Relaxed structures: Sr2LiAgIn4Sn2

In Sr2LiAgIn4Sn2, every Sn atom was replaced by Si or Pb. Each began in the structure of Sr2LiAgIn4Sn2, and the atoms and the lattice relaxed within its symmetry.

Sr2LiAgIn4Sn2 (Amm2), relaxed in r2SCAN (doubtful: the result may have an error that comes from the set-up or the analysis):
{"group": "Amm2", "cell": {"a": 6.577, "b": 6.543, "c": 12.488}, "sites": [["Ag", "2b", 0.5, 0, 0.1107], ["In", "8f", 0.2454, 0.2482, 0.7383], ["Li", "2a", 0, 0, 0.6103], ["Sn", "2a", 0, 0, 0.3959], ["Sn", "2b", 0.5, 0, 0.8922], ["Sr", "2a", 0, 0, 0.0003], ["Sr", "2b", 0.5, 0, 0.4971]]}

Sr2LiAgIn4Sn2 (Amm2), relaxed in PBEsol (doubtful: the result may have an error that comes from the set-up or the analysis):
{"group": "Amm2", "cell": {"a": 6.5, "b": 6.466, "c": 12.376}, "sites": [["Ag", "2b", 0.5, 0, 0.8892], ["In", "8f", 0.2451, 0.2478, 0.262], ["Li", "2a", 0, 0, 0.3898], ["Sn", "2a", 0, 0, 0.6028], ["Sn", "2b", 0.5, 0, 0.1067], ["Sr", "2a", 0, 0, 0.0003], ["Sr", "2b", 0.5, 0, 0.5035]]}

Sr2LiAgIn4Sn2 (Amm2), relaxed in r2SCAN+SOC (doubtful: the result may have an error that comes from the set-up or the analysis):
{"group": "Amm2", "cell": {"a": 6.567, "b": 6.538, "c": 12.495}, "sites": [["Ag", "2b", 0.5, 0, 0.1106], ["In", "8f", 0.2455, 0.2482, 0.7383], ["Li", "2a", 0, 0, 0.6101], ["Sn", "2a", 0, 0, 0.3958], ["Sn", "2b", 0.5, 0, 0.8923], ["Sr", "2a", 0, 0, 0.0004], ["Sr", "2b", 0.5, 0, 0.4972]]}

Sr2LiAgIn4Sn2 (Amm2), relaxed in HSE06 (doubtful: the result may have an error that comes from the set-up or the analysis):
{"group": "Amm2", "cell": {"a": 6.586, "b": 6.551, "c": 12.544}, "sites": [["Ag", "2b", 0.5, 0, 0.1094], ["In", "8f", 0.2452, 0.2483, 0.7391], ["Li", "2a", 0, 0, 0.6095], ["Sn", "2a", 0, 0, 0.3957], ["Sn", "2b", 0.5, 0, 0.8914], ["Sr", "2a", 0, 0, 0.0004], ["Sr", "2b", 0.5, 0, 0.4968]]}

Sr2LiAgIn4Sn2 (Amm2), relaxed in HSE03 (doubtful: the result may have an error that comes from the set-up or the analysis):
{"group": "Amm2", "cell": {"a": 6.597, "b": 6.561, "c": 12.555}, "sites": [["Ag", "2b", 0.5, 0, 0.8904], ["In", "8f", 0.2452, 0.2482, 0.261], ["Li", "2a", 0, 0, 0.3903], ["Sn", "2a", 0, 0, 0.6041], ["Sn", "2b", 0.5, 0, 0.1084], ["Sr", "2a", 0, 0, 0.9999], ["Sr", "2b", 0.5, 0, 0.5034]]}

Sr2LiAgIn4Si2 (Amm2), relaxed in PBEsol (doubtful: the result may have an error that comes from the set-up or the analysis):
{"group": "Amm2", "cell": {"a": 6.272, "b": 6.263, "c": 11.871}, "sites": [["Ag", "2b", 0.5, 0, 0.1013], ["In", "8f", 0.2466, 0.2476, 0.7458], ["Li", "2a", 0, 0, 0.6044], ["Si", "2a", 0, 0, 0.3947], ["Si", "2b", 0.5, 0, 0.8935], ["Sr", "2a", 0, 0, 0.9923], ["Sr", "2b", 0.5, 0, 0.4903]]}

Sr2LiAgIn4Si2 (Amm2), relaxed in r2SCAN+SOC (doubtful: the result may have an error that comes from the set-up or the analysis):
{"group": "Amm2", "cell": {"a": 6.338, "b": 6.33, "c": 11.99}, "sites": [["Ag", "2b", 0.5, 0, 0.1009], ["In", "8f", 0.2467, 0.2478, 0.7458], ["Li", "2a", 0, 0, 0.6043], ["Si", "2a", 0, 0, 0.3933], ["Si", "2b", 0.5, 0, 0.8923], ["Sr", "2a", 0, 0, 0.9938], ["Sr", "2b", 0.5, 0, 0.4918]]}

Sr2LiAgIn4Si2 (Amm2), relaxed in HSE06 (doubtful: the result may have an error that comes from the set-up or the analysis):
{"group": "Amm2", "cell": {"a": 6.344, "b": 6.339, "c": 12.043}, "sites": [["Ag", "2b", 0.5, 0, 0.8998], ["In", "8f", 0.2464, 0.2478, 0.2536], ["Li", "2a", 0, 0, 0.3966], ["Si", "2a", 0, 0, 0.6068], ["Si", "2b", 0.5, 0, 0.1087], ["Sr", "2a", 0, 0, 0.0058], ["Sr", "2b", 0.5, 0, 0.508]]}

Sr2LiAgIn4Si2 (Amm2), relaxed in HSE03 (doubtful: the result may have an error that comes from the set-up or the analysis):
{"group": "Amm2", "cell": {"a": 6.353, "b": 6.347, "c": 12.052}, "sites": [["Ag", "2b", 0.5, 0, 0.1002], ["In", "8f", 0.2464, 0.2478, 0.7464], ["Li", "2a", 0, 0, 0.6035], ["Si", "2a", 0, 0, 0.3935], ["Si", "2b", 0.5, 0, 0.8915], ["Sr", "2a", 0, 0, 0.9939], ["Sr", "2b", 0.5, 0, 0.4917]]}

Sr2LiAgIn4Pb2 (Amm2), relaxed in PBEsol (doubtful: the result may have an error that comes from the set-up or the analysis):
{"group": "Amm2", "cell": {"a": 6.562, "b": 6.53, "c": 12.515}, "sites": [["Ag", "2b", 0.5, 0, 0.1158], ["In", "8f", 0.2435, 0.2472, 0.7354], ["Li", "2a", 0, 0, 0.6111], ["Pb", "2a", 0, 0, 0.3987], ["Pb", "2b", 0.5, 0, 0.8941], ["Sr", "2a", 0, 0, 0.001], ["Sr", "2b", 0.5, 0, 0.4976]]}

Sr2LiAgIn4Pb2 (Amm2), relaxed in r2SCAN+SOC (doubtful: the result may have an error that comes from the set-up or the analysis):
{"group": "Amm2", "cell": {"a": 6.627, "b": 6.592, "c": 12.591}, "sites": [["Ag", "2b", 0.5, 0, 0.1171], ["In", "8f", 0.2432, 0.247, 0.7358], ["Li", "2a", 0, 0, 0.6112], ["Pb", "2a", 0, 0, 0.3987], ["Pb", "2b", 0.5, 0, 0.8941], ["Sr", "2a", 0, 0, 0.9996], ["Sr", "2b", 0.5, 0, 0.496]]}

Sr2LiAgIn4Pb2 (Amm2), relaxed in HSE06 (doubtful: the result may have an error that comes from the set-up or the analysis):
{"group": "Amm2", "cell": {"a": 6.649, "b": 6.612, "c": 12.676}, "sites": [["Ag", "2b", 0.5, 0, 0.1143], ["In", "8f", 0.2436, 0.2479, 0.7366], ["Li", "2a", 0, 0, 0.6107], ["Pb", "2a", 0, 0, 0.3975], ["Pb", "2b", 0.5, 0, 0.8922], ["Sr", "2a", 0, 0, 0.0013], ["Sr", "2b", 0.5, 0, 0.4973]]}

Sr2LiAgIn4Pb2 (Amm2), relaxed in HSE03 (doubtful: the result may have an error that comes from the set-up or the analysis):
{"group": "Amm2", "cell": {"a": 6.661, "b": 6.623, "c": 12.691}, "sites": [["Ag", "2b", 0.5, 0, 0.1145], ["In", "8f", 0.2436, 0.2478, 0.7365], ["Li", "2a", 0, 0, 0.6109], ["Pb", "2a", 0, 0, 0.3977], ["Pb", "2b", 0.5, 0, 0.8924], ["Sr", "2a", 0, 0, 0.0012], ["Sr", "2b", 0.5, 0, 0.4972]]}
